Relaxed structures from a DFT study of Si on W's site at the 1/2⟨111⟩ screw dislocation in W (Im-3m)

They can include metastable forms and reference structures, such as a clean host or a free molecule. Learned potentials proposed many of the starting structures, and made any amorphous part.

The defect in the dipole's cell (SiW692), relaxed in PBEsol with the first 510 atoms held:
693
Lattice="27.0911 -24.573 1.3645 27.0911 24.573 -1.3645 0 0 8.1959" pbc="T T T"
W 27.739 21.22 -1.048
W 14.846 12.286 -0.56
W 38.057 12.286 -0.622
W 18.725 10.058 -0.394
W 34.188 10.056 -0.444
W 18.725 14.513 -0.394
W 34.188 14.516 -0.444
W 18.73 5.598 -0.292
W 22.596 7.825 -0.271
W 30.321 7.82 -0.297
W 26.46 10.053 -0.285
W 22.595 12.285 -0.315
W 30.324 12.285 -0.341
W 26.46 14.517 -0.285
W 22.596 16.746 -0.27
W 30.321 16.75 -0.297
W 30.312 3.35 -0.165
W 26.457 5.587 -0.202
W 26.457 18.983 -0.201
W 30.312 21.222 -0.164
W 18.73 1.13 -0.056
W 9.648 3.382 -0.082
W 22.593 3.359 -0.137
W 44.512 5.593 -0.102
W 26.447 1.117 -0.048
W 26.448 23.455 -0.047
W 40.648 3.377 0.072
W 9.663 7.834 0.073
W 34.16 -3.37 0.227
W 14.889 -1.138 0.218
W 38.027 -1.144 0.23
W 40.638 7.83 0.151
W 47.11 -3.366 0.29
W 13.558 5.616 0.33
W 13.552 10.061 0.293
W 4.501 -1.111 0.377
W 43.255 -1.134 0.372
W 50.966 -1.122 0.412
W 36.764 5.599 0.416
W 36.767 10.057 0.356
W 36.767 14.515 0.355
W 14.84 -5.6 0.491
W 8.349 1.134 0.536
W 47.103 1.11 0.531
W 17.436 7.83 0.506
W 32.897 7.823 0.546
W 17.432 12.285 0.46
W 32.9 12.285 0.502
W 32.897 16.749 0.546
W 38.052 -10.062 0.614
W 38.046 -5.617 0.577
W 4.494 3.365 0.618
W 21.306 10.056 0.584
W 29.036 10.053 0.603
W 25.172 12.285 0.616
W 21.306 14.514 0.584
W 29.035 14.518 0.603
W 13.577 1.143 0.677
W 36.715 1.137 0.689
W 17.444 3.369 0.681
W 32.885 3.353 0.693
W 21.307 5.595 0.679
W 29.031 5.586 0.688
W 25.172 7.822 0.658
W 25.172 16.748 0.659
W 21.307 18.976 0.68
W 29.031 18.985 0.689
W 10.966 -7.831 0.756
W 41.941 -7.835 0.835
W 10.956 -3.378 0.835
W 25.167 3.355 0.781
W 43.236 3.365 0.773
W 25.166 21.217 0.783
W 21.302 1.125 0.865
W 29.02 1.113 0.852
W 8.365 5.604 0.854
W 43.219 7.826 0.924
W 7.092 -5.594 1.009
W 41.956 -3.383 0.989
W 17.446 -1.116 1.026
W 32.874 -1.131 0.963
W 45.821 -5.601 1.074
W 39.346 1.143 1.141
W 12.257 3.415 1.137
W 39.347 5.603 1.138
W 12.257 7.837 1.137
W 39.348 10.059 1.138
W 32.874 -18.973 1.198
W 49.684 -3.36 1.23
W 7.067 -1.116 1.246
W 36.739 -3.383 1.285
W 45.821 -1.131 1.311
W 16.141 10.059 1.327
W 35.477 12.286 1.317
W 16.141 14.512 1.328
W 36.754 -7.834 1.438
W 13.556 -3.378 1.437
W 3.211 1.126 1.408
W 49.675 1.114 1.422
W 16.149 5.603 1.419
W 35.477 7.826 1.351
W 35.476 16.746 1.351
W 13.547 -12.287 1.528
W 36.758 -12.287 1.467
W 13.547 -7.831 1.515
W 35.459 3.365 1.501
W 20.017 7.828 1.501
W 23.884 10.054 1.53
W 31.611 10.053 1.461
W 20.015 12.285 1.454
W 27.748 12.285 1.518
W 23.884 14.516 1.531
W 31.611 14.518 1.461
W 20.017 16.743 1.502
W 10.935 1.141 1.594
W 41.98 1.137 1.584
W 7.069 3.37 1.591
W 45.81 3.354 1.582
W 23.882 5.591 1.617
W 31.605 5.588 1.551
W 27.747 7.82 1.56
W 27.747 16.75 1.561
W 23.882 18.98 1.618
W 31.605 18.983 1.552
W 40.643 -10.062 1.658
W 40.648 -5.617 1.696
W 16.163 1.133 1.737
W 31.592 1.111 1.744
W 20.019 3.365 1.655
W 27.739 3.351 1.683
W 27.739 21.22 1.684
W 9.673 -5.6 1.781
W 23.876 1.121 1.778
W 27.728 -23.452 1.859
W 44.527 -7.831 1.871
W 35.441 -1.134 1.903
W 10.956 5.617 1.943
W 41.931 5.599 1.859
W 41.928 10.058 1.919
W 23.865 -21.221 1.955
W 44.535 -3.37 2.048
W 40.669 -1.142 2.046
W 5.793 -3.355 2.058
W 16.145 -3.365 2.138
W 9.624 -1.138 2.056
W 38.057 7.83 2.124
W 38.057 12.286 2.11
W 35.455 -5.603 2.22
W 1.929 -1.114 2.218
W 48.393 -1.127 2.232
W 38.048 3.378 2.202
W 14.85 7.834 2.201
W 14.846 12.286 2.172
W 35.463 -14.513 2.311
W 5.783 1.13 2.329
W 52.247 1.117 2.321
W 18.725 10.058 2.338
W 34.188 10.056 2.288
W 18.725 14.513 2.338
W 34.188 14.516 2.288
W 44.537 1.116 2.394
W 14.865 3.382 2.354
W 48.383 3.351 2.439
W 18.73 5.598 2.44
W 34.182 5.592 2.377
W 30.321 7.82 2.435
W 26.46 10.053 2.447
W 22.595 12.285 2.417
W 30.324 12.285 2.391
W 26.46 14.517 2.447
W 30.321 16.75 2.435
W 39.348 -12.287 2.501
W 12.256 -10.059 2.502
W 39.347 -7.838 2.502
W 12.257 -5.603 2.502
W 39.347 -3.416 2.502
W 12.258 -1.144 2.499
W 26.457 5.587 2.53
W 22.596 7.825 2.461
W 22.596 16.746 2.462
W 26.457 18.983 2.531
W 34.158 1.115 2.613
W 9.648 3.382 2.65
W 22.593 3.359 2.595
W 30.312 3.35 2.567
W 44.512 5.593 2.63
W 30.312 21.222 2.568
W 18.73 1.13 2.676
W 26.447 1.117 2.684
W 26.448 23.455 2.685
W 43.239 -5.604 2.786
W 40.648 3.377 2.804
W 9.663 7.834 2.805
W 26.437 -21.217 2.856
W 8.368 -3.366 2.867
W 40.638 7.83 2.883
W 34.16 -3.37 2.959
W 47.11 -3.366 3.022
W 14.889 -1.138 2.95
W 38.027 -1.144 2.962
W 13.552 10.061 3.025
W 34.168 -16.743 3.132
W 4.501 -1.111 3.109
W 43.255 -1.134 3.104
W 50.966 -1.122 3.144
W 13.558 5.616 3.062
W 36.764 5.599 3.148
W 36.767 10.057 3.088
W 36.767 14.515 3.087
W 14.84 -5.6 3.223
W 17.436 7.83 3.238
W 17.432 12.285 3.192
W 32.9 12.285 3.234
W 38.052 -14.512 3.345
W 38.052 -10.062 3.346
W 38.046 -5.617 3.309
W 8.349 1.134 3.268
W 47.103 1.11 3.263
W 32.897 7.823 3.278
W 21.306 10.056 3.316
W 29.036 10.053 3.335
W 25.172 12.285 3.348
W 21.306 14.514 3.316
W 29.035 14.518 3.335
W 32.897 16.749 3.278
W 13.577 1.143 3.409
W 36.715 1.138 3.421
W 4.494 3.365 3.35
W 17.444 3.369 3.413
W 32.885 3.353 3.425
W 21.307 5.595 3.411
W 29.031 5.586 3.42
W 25.172 7.822 3.39
W 25.172 16.748 3.391
W 21.307 18.976 3.412
W 29.031 18.985 3.421
W 10.966 -7.831 3.488
W 25.167 3.355 3.513
W 43.236 3.365 3.505
W 25.166 21.217 3.515
W 41.941 -7.835 3.567
W 10.956 -3.378 3.567
W 21.302 1.125 3.597
W 29.02 1.113 3.584
W 8.365 5.604 3.586
W 7.092 -5.594 3.741
W 41.956 -3.383 3.721
W 32.874 -1.131 3.695
W 43.219 7.826 3.656
W 29.011 -21.213 3.774
W 45.821 -5.601 3.806
W 17.446 -1.116 3.758
W 32.874 -18.973 3.93
W 39.346 1.143 3.873
W 12.257 3.415 3.869
W 39.347 5.603 3.87
W 12.257 7.837 3.869
W 39.348 10.059 3.87
W 36.739 -3.383 4.017
W 49.684 -3.36 3.962
W 7.067 -1.116 3.978
W 45.821 -1.131 4.042
W 35.477 12.286 4.049
W 3.211 1.126 4.14
W 35.477 7.826 4.083
W 16.141 10.059 4.059
W 16.141 14.512 4.06
W 35.476 16.746 4.083
W 36.758 -12.287 4.199
W 13.547 -7.831 4.247
W 36.754 -7.834 4.17
W 13.556 -3.378 4.169
W 49.675 1.114 4.154
W 35.459 3.365 4.233
W 16.149 5.603 4.151
W 20.017 7.828 4.233
W 31.611 10.053 4.193
W 20.015 12.285 4.186
W 31.611 14.518 4.193
W 20.017 16.743 4.234
W 13.547 -12.287 4.26
W 10.935 1.141 4.326
W 41.98 1.137 4.316
W 7.069 3.37 4.323
W 45.811 3.354 4.314
W 23.882 5.591 4.349
W 31.605 5.588 4.283
W 27.747 7.82 4.292
W 23.884 10.054 4.262
W 27.748 12.285 4.25
W 23.884 14.516 4.263
W 27.747 16.75 4.293
W 31.605 18.983 4.283
W 40.643 -10.062 4.39
W 40.648 -5.617 4.428
W 20.019 3.365 4.387
W 27.739 3.351 4.415
W 23.882 18.98 4.35
W 27.739 21.22 4.416
W 9.673 -5.6 4.513
W 16.163 1.133 4.469
W 23.876 1.121 4.51
W 31.592 1.111 4.475
W 27.728 -23.452 4.591
W 44.527 -7.831 4.603
W 35.441 -1.134 4.635
W 41.931 5.599 4.591
W 23.865 -21.221 4.687
W 10.956 5.617 4.675
W 41.928 10.058 4.651
W 5.793 -3.355 4.79
W 44.535 -3.37 4.78
W 9.624 -1.138 4.788
W 40.669 -1.142 4.778
W 38.057 12.286 4.842
W 16.145 -3.365 4.87
W 38.048 3.378 4.934
W 14.85 7.834 4.933
W 38.057 7.83 4.856
W 14.846 12.286 4.904
W 35.463 -14.513 5.043
W 35.455 -5.603 4.952
W 1.929 -1.114 4.95
W 48.393 -1.127 4.964
W 34.188 10.056 5.02
W 34.188 14.516 5.02
W 5.783 1.13 5.061
W 44.537 1.116 5.126
W 52.247 1.117 5.053
W 14.865 3.382 5.086
W 34.182 5.592 5.109
W 18.725 10.058 5.07
W 22.595 12.285 5.149
W 30.324 12.285 5.123
W 18.725 14.513 5.07
W 39.348 -12.287 5.233
W 12.256 -10.059 5.234
W 39.347 -7.838 5.234
W 12.257 -5.603 5.234
W 39.347 -3.416 5.234
W 12.258 -1.144 5.231
W 48.383 3.351 5.171
W 18.73 5.598 5.172
W 22.596 7.825 5.193
W 30.321 7.82 5.167
W 26.46 10.053 5.179
W 26.46 14.517 5.179
W 22.596 16.746 5.194
W 30.321 16.75 5.167
W 34.158 1.115 5.345
W 22.593 3.359 5.327
W 30.312 3.35 5.299
W 26.457 5.587 5.262
W 26.457 18.983 5.263
W 30.312 21.222 5.3
W 18.73 1.13 5.408
W 26.447 1.117 5.416
W 9.648 3.382 5.382
W 44.512 5.593 5.362
W 26.448 23.455 5.417
W 43.239 -5.604 5.518
W 40.648 3.377 5.536
W 9.663 7.834 5.537
W 26.437 -21.217 5.588
W 8.368 -3.366 5.599
W 40.638 7.83 5.615
W 34.16 -3.37 5.691
W 14.889 -1.138 5.682
W 38.027 -1.144 5.694
W 47.11 -3.366 5.754
W 4.501 -1.111 5.841
W 43.255 -1.134 5.836
W 13.558 5.616 5.794
W 13.552 10.061 5.757
W 36.767 10.057 5.819
W 36.767 14.515 5.819
W 34.168 -16.743 5.864
W 50.966 -1.122 5.876
W 36.764 5.599 5.88
W 17.432 12.285 5.924
W 14.84 -5.6 5.955
W 38.046 -5.617 6.041
W 8.349 1.134 6
W 47.103 1.11 5.995
W 17.436 7.83 5.97
W 32.897 7.823 6.01
W 21.306 10.056 6.048
W 32.9 12.285 5.966
W 21.306 14.514 6.048
W 32.897 16.749 6.01
W 38.052 -14.512 6.077
W 38.052 -10.062 6.078
W 13.577 1.143 6.141
W 4.494 3.365 6.082
W 17.444 3.369 6.145
W 21.307 5.595 6.143
W 25.172 7.822 6.122
W 29.036 10.053 6.067
W 25.172 12.285 6.08
W 29.035 14.518 6.067
W 25.172 16.748 6.123
W 21.307 18.976 6.144
W 10.966 -7.831 6.22
W 36.715 1.138 6.153
W 25.167 3.355 6.245
W 32.885 3.353 6.157
W 43.236 3.365 6.237
W 29.031 5.586 6.152
W 29.031 18.985 6.153
W 25.166 21.217 6.247
W 41.941 -7.835 6.299
W 10.956 -3.378 6.299
W 21.302 1.125 6.329
W 29.02 1.113 6.316
W 8.365 5.604 6.318
W 32.874 -1.131 6.427
W 43.219 7.826 6.388
W 29.011 -21.213 6.506
W 7.092 -5.594 6.473
W 45.821 -5.601 6.538
W 41.956 -3.383 6.453
W 17.446 -1.116 6.49
W 39.346 1.143 6.604
W 12.257 3.415 6.601
W 39.347 5.603 6.602
W 12.257 7.837 6.601
W 39.348 10.059 6.602
W 32.874 -18.973 6.662
W 36.739 -3.383 6.749
W 49.684 -3.36 6.693
W 7.067 -1.116 6.71
W 45.821 -1.131 6.774
W 35.477 7.826 6.815
W 16.141 10.059 6.791
W 35.477 12.286 6.781
W 16.141 14.512 6.792
W 35.476 16.746 6.815
W 36.758 -12.287 6.931
W 36.754 -7.834 6.902
W 13.556 -3.378 6.901
W 3.211 1.126 6.872
W 49.675 1.114 6.886
W 16.149 5.603 6.883
W 31.611 10.053 6.925
W 20.015 12.285 6.918
W 31.611 14.518 6.926
W 13.547 -12.287 6.992
W 13.547 -7.831 6.979
W 41.98 1.137 7.048
W 35.459 3.365 6.965
W 45.81 3.354 7.046
W 31.605 5.588 7.015
W 20.017 7.828 6.965
W 27.747 7.82 7.024
W 23.884 10.054 6.994
W 27.748 12.285 6.982
W 23.884 14.516 6.995
W 20.017 16.743 6.966
W 27.747 16.75 7.025
W 31.605 18.983 7.016
W 40.643 -10.062 7.122
W 10.935 1.141 7.058
W 7.069 3.37 7.055
W 20.019 3.365 7.119
W 27.739 3.351 7.147
W 23.882 5.591 7.081
W 23.882 18.98 7.082
W 9.673 -5.6 7.245
W 40.648 -5.617 7.16
W 16.163 1.133 7.201
W 23.876 1.121 7.242
W 31.592 1.111 7.208
W 27.728 -23.452 7.323
W 44.527 -7.831 7.335
W 41.931 5.599 7.323
W 23.865 -21.221 7.419
W 35.441 -1.134 7.367
W 10.956 5.617 7.407
W 41.928 10.058 7.383
W 5.793 -3.355 7.522
W 44.535 -3.37 7.512
W 9.624 -1.138 7.52
W 40.669 -1.142 7.51
W 16.145 -3.365 7.602
W 38.057 7.83 7.588
W 35.455 -5.603 7.684
W 1.929 -1.114 7.682
W 48.393 -1.127 7.696
W 38.048 3.378 7.666
W 14.85 7.834 7.665
W 35.463 -14.513 7.775
W 5.783 1.13 7.793
W 52.247 1.117 7.785
W 14.865 3.382 7.819
W 34.182 5.592 7.841
W 44.537 1.116 7.858
W 48.383 3.351 7.903
W 39.348 -12.287 7.966
W 12.256 -10.059 7.966
W 39.347 -7.838 7.966
W 12.257 -5.603 7.966
W 39.347 -3.416 7.966
W 12.258 -1.144 7.963
W 34.158 1.115 8.077
W 43.239 -5.604 8.25
W 26.437 -21.217 8.32
W 8.368 -3.366 8.331
W 34.168 -16.743 8.596
W 38.052 -14.512 8.809
W 29.011 -21.213 9.238
W 18.72 -3.355 0.215
W 47.09 5.589 0.723
W 29.008 -3.364 1.042
W 25.157 -1.12 0.955
W 25.147 -18.982 1.108
W 25.147 -5.594 1.107
W 21.294 -3.356 1.074
W 21.285 -16.746 1.207
W 29.006 -16.743 1.176
W 25.144 -14.512 1.193
W 21.286 -12.282 1.249
W 29.005 -12.284 1.223
Si 25.151 -10.054 1.191
W 21.288 -7.824 1.203
W 29.003 -7.829 1.177
W 32.872 -5.6 1.199
W 32.877 -14.513 1.301
W 17.421 -10.056 1.348
W 32.874 -10.059 1.302
W 17.423 -5.593 1.262
W 17.417 -14.515 1.351
W 20.012 -1.111 1.895
W 27.728 -1.123 1.86
W 27.721 -18.979 2.021
W 27.72 -5.595 2.022
W 23.865 -3.357 1.955
W 31.583 -3.367 1.983
W 23.858 -16.746 2.079
W 31.585 -16.743 2.137
W 27.719 -14.515 2.111
W 23.856 -12.286 2.126
W 27.72 -10.057 2.111
W 23.857 -7.823 2.078
W 31.583 -7.83 2.137
W 20.003 -5.591 2.087
W 19.997 -14.515 2.178
W 31.585 -12.284 2.185
W 19.996 -10.054 2.18
W 16.129 -12.286 2.321
W 35.464 -10.06 2.312
W 16.129 -7.827 2.287
W 22.584 -1.115 2.787
W 30.301 -1.128 2.773
W 22.577 -5.595 2.949
W 18.72 -3.355 2.947
W 26.437 -3.359 2.857
W 22.573 -18.985 2.951
W 30.296 -18.975 2.959
W 26.432 -16.746 2.981
W 22.573 -14.511 3.036
W 26.421 -12.27 3.016
W 22.587 -10.054 3.028
W 26.419 -7.846 2.966
W 30.294 -5.598 2.959
W 18.708 -16.749 3.094
W 30.295 -14.514 3.055
W 18.707 -12.285 3.137
W 30.289 -10.057 3.053
W 18.709 -7.824 3.093
W 34.167 -7.831 3.134
W 34.171 -12.286 3.179
W 14.839 -10.058 3.283
W 47.091 5.591 3.455
W 25.157 -1.12 3.687
W 25.147 -18.982 3.841
W 25.148 -5.591 3.839
W 21.292 -3.352 3.804
W 29.009 -3.362 3.775
W 21.283 -16.75 3.938
W 29.007 -16.744 3.909
W 25.145 -14.516 3.926
W 25.142 -10.056 3.935
W 21.283 -7.823 3.937
W 29.005 -7.826 3.909
W 32.872 -5.601 3.931
W 32.877 -14.513 4.033
W 21.281 -12.285 3.983
W 29.007 -12.287 3.956
W 32.877 -10.058 4.034
W 17.424 -5.593 3.995
W 17.418 -14.516 4.083
W 17.419 -10.056 4.082
W 20.013 -1.113 4.628
W 27.728 -1.122 4.592
W 27.715 -5.603 4.749
W 23.864 -3.357 4.685
W 31.585 -3.366 4.715
W 27.721 -18.98 4.752
W 23.856 -16.746 4.81
W 27.714 -14.507 4.838
W 27.718 -10.056 4.838
W 23.857 -7.823 4.806
W 20.003 -5.59 4.818
W 31.587 -16.744 4.869
W 19.998 -14.516 4.909
W 23.856 -12.285 4.852
W 31.585 -12.283 4.915
W 20.005 -10.054 4.907
W 31.582 -7.832 4.868
W 35.462 -10.06 5.044
W 16.128 -7.826 5.019
W 16.127 -12.287 5.053
W 22.585 -1.114 5.519
W 30.302 -1.127 5.506
W 26.438 -3.361 5.59
W 22.574 -18.986 5.684
W 30.296 -18.975 5.692
W 26.433 -16.744 5.714
W 26.431 -7.824 5.712
W 22.579 -5.597 5.684
W 30.291 -5.598 5.692
W 18.719 -3.355 5.679
W 18.707 -16.749 5.826
W 22.574 -14.508 5.773
W 30.293 -14.513 5.788
W 26.431 -12.285 5.759
W 22.57 -10.053 5.771
W 30.286 -10.057 5.789
W 18.711 -7.826 5.826
W 18.709 -12.283 5.871
W 34.171 -12.287 5.912
W 34.168 -7.83 5.866
W 14.839 -10.058 6.015
W 47.091 5.591 6.188
W 25.157 -1.121 6.418
W 21.293 -3.354 6.536
W 29.01 -3.361 6.506
W 25.147 -18.981 6.572
W 29.008 -16.746 6.64
W 25.144 -10.052 6.645
W 29.007 -7.828 6.639
W 25.146 -5.589 6.568
W 21.284 -16.748 6.669
W 25.142 -14.515 6.656
W 21.283 -12.285 6.712
W 29.008 -12.284 6.686
W 21.284 -7.821 6.666
W 17.423 -5.594 6.726
W 32.871 -5.6 6.662
W 17.418 -14.515 6.815
W 32.877 -14.513 6.764
W 17.418 -10.056 6.813
W 32.876 -10.059 6.765
W 27.728 -1.123 7.324
W 23.865 -3.355 7.419
W 31.584 -3.366 7.447
W 20.013 -1.113 7.36
W 27.721 -18.98 7.485
W 23.858 -16.748 7.543
W 23.866 -7.836 7.548
W 27.717 -5.599 7.486
W 31.586 -16.744 7.601
W 19.995 -14.516 7.642
W 27.715 -14.51 7.574
W 23.867 -12.264 7.598
W 31.586 -12.285 7.649
W 20.002 -10.054 7.643
W 27.697 -10.055 7.582
W 31.584 -7.83 7.601
W 20.001 -5.59 7.551
W 16.128 -12.286 7.785
W 35.462 -10.06 7.776
W 16.129 -7.827 7.752
W 30.302 -1.126 8.238
W 26.437 -3.36 8.321
W 22.584 -1.116 8.251
W 22.573 -18.984 8.415
W 30.297 -18.977 8.424
W 26.432 -16.744 8.445
W 26.432 -7.822 8.438
W 22.575 -5.588 8.412
W 30.293 -5.599 8.423
W 22.57 -14.516 8.499
W 30.294 -14.513 8.519
W 26.432 -12.285 8.485
W 22.572 -10.052 8.499
W 30.296 -10.057 8.517
W 18.708 -16.748 8.558
W 18.709 -12.284 8.601
W 34.17 -12.286 8.643
W 18.711 -7.825 8.557
W 34.167 -7.831 8.598
W 14.837 -10.058 8.748
